Relaxed surfaces of CoO (F-43m)

Miller indices refer to the conventional cell with roughly a = 4.5 Å. A slab's termination, or an adsorbate's site, needn't be the most stable one. Unless it was free, the lattice is the bulk crystal's, which may come from another functional.

A (110) slab (24 Co and 24 O atoms), relaxed in r2SCAN+U:
48
Lattice="-3.6969 5.2658 0 -7.5006 -5.2658 0 0 0 22.0625" pbc="T T F"
O -6.638 -0.71 7.049
O -4.85 -3.376 7.148
O -2.903 1.877 7.113
O -4.744 4.502 7.087
Co -8.261 0.092 7.247
Co -6.454 -2.512 7.264
Co -2.649 0.069 7.251
Co -4.523 2.688 7.259
O -7.504 -3.304 8.624
Co -3.794 -2.642 8.608
O -9.348 -0.664 8.607
O -3.755 -0.651 8.614
Co -5.628 -0.017 8.581
O -5.617 1.977 8.623
Co -1.877 2.613 8.593
Co -3.721 5.235 8.577
Co -6.542 -2.615 10.236
O -6.53 -0.644 10.24
O -0.931 -0.642 10.246
Co -8.387 0.021 10.22
Co -2.788 0.023 10.229
Co -4.64 2.654 10.235
O -4.684 -3.273 10.268
O -2.784 1.993 10.254
Co -7.493 -5.244 11.849
O -7.484 -3.273 11.843
O -9.334 -0.641 11.816
O -3.733 -0.639 11.829
Co -5.592 0.02 11.845
O -5.58 1.989 11.836
Co -9.341 -2.611 11.853
Co -3.738 -2.608 11.863
O -4.714 -3.279 13.472
Co -6.586 -2.645 13.503
O -6.568 -0.652 13.459
O -0.955 -0.669 13.46
Co -8.443 -0.007 13.474
Co -2.827 -0.018 13.49
O -2.8 1.972 13.468
Co -4.672 2.603 13.501
Co -7.407 -5.146 14.822
Co -9.218 -2.536 14.83
Co -5.467 0.06 14.821
Co -7.304 2.703 14.832
O -9.498 -0.739 14.936
O -7.599 -3.343 15.031
O -3.851 -0.752 14.975
O -5.7 1.872 14.989

A (110) slab with H2O added as an adsorbate (24 Co, 2 H and 25 O atoms, net moment 2 μB), relaxed in r2SCAN+U with the first 16 atoms held:
51
Lattice="-3.6969 5.2658 0 -7.5006 -5.2658 0 0 0 22.0625" pbc="T T F"
O -6.577 -0.744 5.769
O -8.431 1.883 5.769
O -2.829 1.885 5.772
O -4.676 4.517 5.767
Co -6.37 -2.562 5.986
Co -8.221 0.065 5.984
Co -2.615 0.068 5.988
Co -4.472 2.697 5.984
Co -3.8 -2.631 7.322
Co -5.645 0.001 7.324
Co -0.05 0.002 7.323
Co -1.896 2.633 7.326
O -7.535 -3.278 7.361
O -9.386 -0.646 7.361
O -3.784 -0.645 7.361
O -5.636 1.987 7.361
O -4.726 -3.275 8.965
Co -6.591 -2.62 8.994
O -6.567 -0.644 8.978
O -0.974 -0.642 8.973
Co -8.43 0.016 8.978
Co -2.835 0.015 8.991
O -2.826 1.99 8.976
Co -4.688 2.65 8.991
O -7.52 -3.269 10.598
Co -3.794 -2.621 10.56
O -9.364 -0.639 10.57
O -3.777 -0.646 10.596
Co -5.645 0 10.589
Co -0.031 0.021 10.582
O -5.632 1.976 10.592
Co -1.881 2.654 10.573
O -4.769 -3.276 12.176
O -0.982 -0.672 12.163
Co -8.454 -0.002 12.222
Co -2.807 0.01 12.204
O -2.82 1.987 12.206
Co -4.674 2.63 12.21
Co -6.647 -2.638 12.283
O -6.565 -0.626 12.252
Co -7.341 2.691 13.545
Co -9.124 -2.505 13.554
Co -5.398 0.126 13.6
O -9.46 -0.702 13.707
O -7.562 -3.397 13.835
O -3.744 -0.714 13.82
O -5.63 1.966 13.831
Co -3.712 5.211 13.785
H -2.291 -0.601 14.902
H -5.093 3.447 14.983
O -1.378 -0.856 15.17

A (110) slab with H2O added as an adsorbate (24 Co, 2 H and 25 O atoms), relaxed in r2SCAN+U with the first 16 atoms held:
51
Lattice="-3.6969 5.2658 0 -7.5006 -5.2658 0 0 0 22.0625" pbc="T T F"
O -6.577 -0.744 5.769
O -8.431 1.883 5.769
O -2.829 1.885 5.772
O -4.676 4.517 5.767
Co -6.37 -2.562 5.986
Co -8.221 0.065 5.984
Co -2.615 0.068 5.988
Co -4.472 2.697 5.984
Co -3.8 -2.631 7.322
Co -5.645 0.001 7.324
Co -0.05 0.002 7.323
Co -1.896 2.633 7.326
O -7.535 -3.278 7.361
O -9.386 -0.646 7.361
O -3.784 -0.645 7.361
O -5.636 1.987 7.361
O -4.728 -3.276 8.963
Co -6.59 -2.617 8.991
O -6.57 -0.642 8.978
O -0.975 -0.641 8.971
Co -8.433 0.016 8.982
Co -2.837 0.016 8.991
O -2.823 1.992 8.979
Co -4.686 2.65 8.991
O -7.516 -3.263 10.597
Co -3.795 -2.623 10.558
O -9.362 -0.633 10.582
O -3.79 -0.649 10.588
Co -5.655 0.003 10.593
Co -0.03 0.025 10.576
O -5.631 1.98 10.591
Co -1.878 2.658 10.578
O -4.759 -3.278 12.179
O -0.997 -0.66 12.15
Co -8.47 -0.004 12.247
Co -2.83 0.015 12.197
O -2.819 1.989 12.207
Co -4.668 2.64 12.203
Co -6.633 -2.627 12.275
O -6.565 -0.617 12.264
Co -7.33 2.686 13.549
Co -9.119 -2.491 13.56
Co -5.385 0.119 13.604
O -9.47 -0.708 13.747
O -7.539 -3.379 13.821
O -3.726 -0.719 13.832
Co -0.059 -0.02 13.794
O -5.614 1.963 13.827
H -2.239 -0.67 14.907
H -5.043 3.37 14.931
O -5.023 4.326 15.164

A (110) slab with NH3 added as an adsorbate (24 Co, 3 H, 1 N and 24 O atoms, net moment 2 μB), relaxed in r2SCAN+U with the first 16 atoms held:
52
Lattice="-3.6969 5.2658 0 -7.5006 -5.2658 0 0 0 22.0625" pbc="T T F"
O -6.577 -0.744 5.769
O -8.431 1.883 5.769
O -2.829 1.885 5.772
O -4.676 4.517 5.767
Co -6.37 -2.562 5.986
Co -8.221 0.065 5.984
Co -2.615 0.068 5.988
Co -4.472 2.697 5.984
Co -3.8 -2.631 7.322
Co -5.645 0.001 7.324
Co -0.05 0.002 7.323
Co -1.896 2.633 7.326
O -7.535 -3.278 7.361
O -9.386 -0.646 7.361
O -3.784 -0.645 7.361
O -5.636 1.987 7.361
O -4.724 -3.274 8.973
Co -6.585 -2.616 8.99
O -6.576 -0.642 8.973
O -0.976 -0.641 8.968
Co -8.438 0.018 8.991
Co -2.841 0.011 8.995
O -2.822 1.987 8.975
Co -4.685 2.649 8.982
O -7.524 -3.273 10.596
Co -3.792 -2.618 10.59
O -9.377 -0.651 10.595
O -3.773 -0.642 10.598
Co -5.634 0.02 10.572
Co -0.039 0.018 10.56
O -5.623 1.993 10.572
Co -1.891 2.64 10.577
O -4.736 -3.303 12.182
Co -6.563 -2.625 12.217
O -6.571 -0.645 12.21
O -1.013 -0.635 12.18
Co -8.428 -0.003 12.227
O -2.832 1.999 12.222
Co -4.711 2.64 12.217
Co -2.89 -0.007 12.272
Co -11.041 0.045 13.528
Co -5.365 0.132 13.538
Co -9.149 -2.553 13.562
O -5.698 1.934 13.717
O -7.508 -3.38 13.815
O -3.804 -0.75 13.841
O -9.376 -0.724 13.831
Co -7.453 2.587 13.8
H -5.97 -3.149 15.1
H -8.7 0.829 15.241
N -5.001 -3.417 15.298
H -4.768 -3.142 16.245

A (110) slab with NH3 added as an adsorbate (24 Co, 3 H, 1 N and 24 O atoms), relaxed in r2SCAN+U with the first 16 atoms held:
52
Lattice="-3.6969 5.2658 0 -7.5006 -5.2658 0 0 0 22.0625" pbc="T T F"
O -6.577 -0.744 5.769
O -8.431 1.883 5.769
O -2.829 1.885 5.772
O -4.676 4.517 5.767
Co -6.37 -2.562 5.986
Co -8.221 0.065 5.984
Co -2.615 0.068 5.988
Co -4.472 2.697 5.984
Co -3.8 -2.631 7.322
Co -5.645 0.001 7.324
Co -0.05 0.002 7.323
Co -1.896 2.633 7.326
O -7.535 -3.278 7.361
O -9.386 -0.646 7.361
O -3.784 -0.645 7.361
O -5.636 1.987 7.361
O -4.725 -3.273 8.973
Co -6.586 -2.615 8.99
O -6.574 -0.64 8.976
O -0.977 -0.642 8.966
Co -8.436 0.019 8.99
Co -2.841 0.014 8.993
O -2.824 1.99 8.975
Co -4.687 2.649 8.984
O -7.534 -3.273 10.59
Co -3.795 -2.614 10.588
O -9.375 -0.644 10.595
O -3.772 -0.637 10.596
Co -5.634 0.024 10.577
Co -0.038 0.019 10.556
O -5.625 1.999 10.58
Co -1.897 2.646 10.578
O -4.748 -3.288 12.18
Co -6.586 -2.617 12.216
O -6.571 -0.64 12.214
O -1.007 -0.63 12.178
Co -8.423 0.009 12.224
O -2.837 2.016 12.226
Co -4.729 2.646 12.233
Co -2.88 0.01 12.262
Co -11.04 0.054 13.529
Co -5.36 0.16 13.541
Co -9.152 -2.543 13.566
O -5.709 1.941 13.75
O -7.51 -3.373 13.825
Co -3.801 -2.633 13.812
O -9.372 -0.712 13.829
O -3.782 -0.722 13.827
H -5.936 -3.217 15.172
H -8.647 0.771 15.209
N -4.958 -3.48 15.322
H -4.699 -3.25 16.274

A (110) slab (24 Co and 24 O atoms), relaxed in r2SCAN+U with the first 16 atoms held:
48
Lattice="-3.6969 5.2658 0 -7.5006 -5.2658 0 0 0 22.0625" pbc="T T F"
O -6.577 -0.744 5.769
O -8.431 1.883 5.769
O -2.829 1.885 5.772
O -4.676 4.517 5.767
Co -6.37 -2.562 5.986
Co -8.221 0.065 5.984
Co -2.615 0.068 5.988
Co -4.472 2.697 5.984
Co -3.8 -2.631 7.322
Co -5.645 0.001 7.324
Co -0.05 0.002 7.323
Co -1.896 2.633 7.326
O -7.535 -3.278 7.361
O -9.386 -0.646 7.361
O -3.784 -0.645 7.361
O -5.636 1.987 7.361
O -4.724 -3.276 8.972
Co -6.587 -2.618 8.99
O -6.573 -0.643 8.972
O -0.974 -0.643 8.973
Co -8.436 0.015 8.989
Co -2.837 0.015 8.99
O -2.823 1.99 8.974
Co -4.686 2.648 8.989
O -7.524 -3.276 10.59
Co -3.788 -2.618 10.573
O -9.372 -0.642 10.59
O -3.774 -0.643 10.59
Co -5.637 0.015 10.573
Co -0.038 0.015 10.573
O -5.622 1.99 10.589
Co -1.886 2.649 10.574
O -4.736 -3.279 12.202
Co -6.597 -2.633 12.24
O -6.585 -0.647 12.202
O -0.987 -0.646 12.201
Co -8.446 0.001 12.24
Co -2.848 0.002 12.239
O -2.836 1.988 12.201
Co -4.697 2.634 12.239
Co -9.169 -2.569 13.576
Co -11.016 0.062 13.575
Co -5.418 0.063 13.577
Co -7.266 2.698 13.576
O -7.531 -3.386 13.792
O -9.377 -0.751 13.794
O -3.778 -0.749 13.795
O -5.628 1.882 13.793
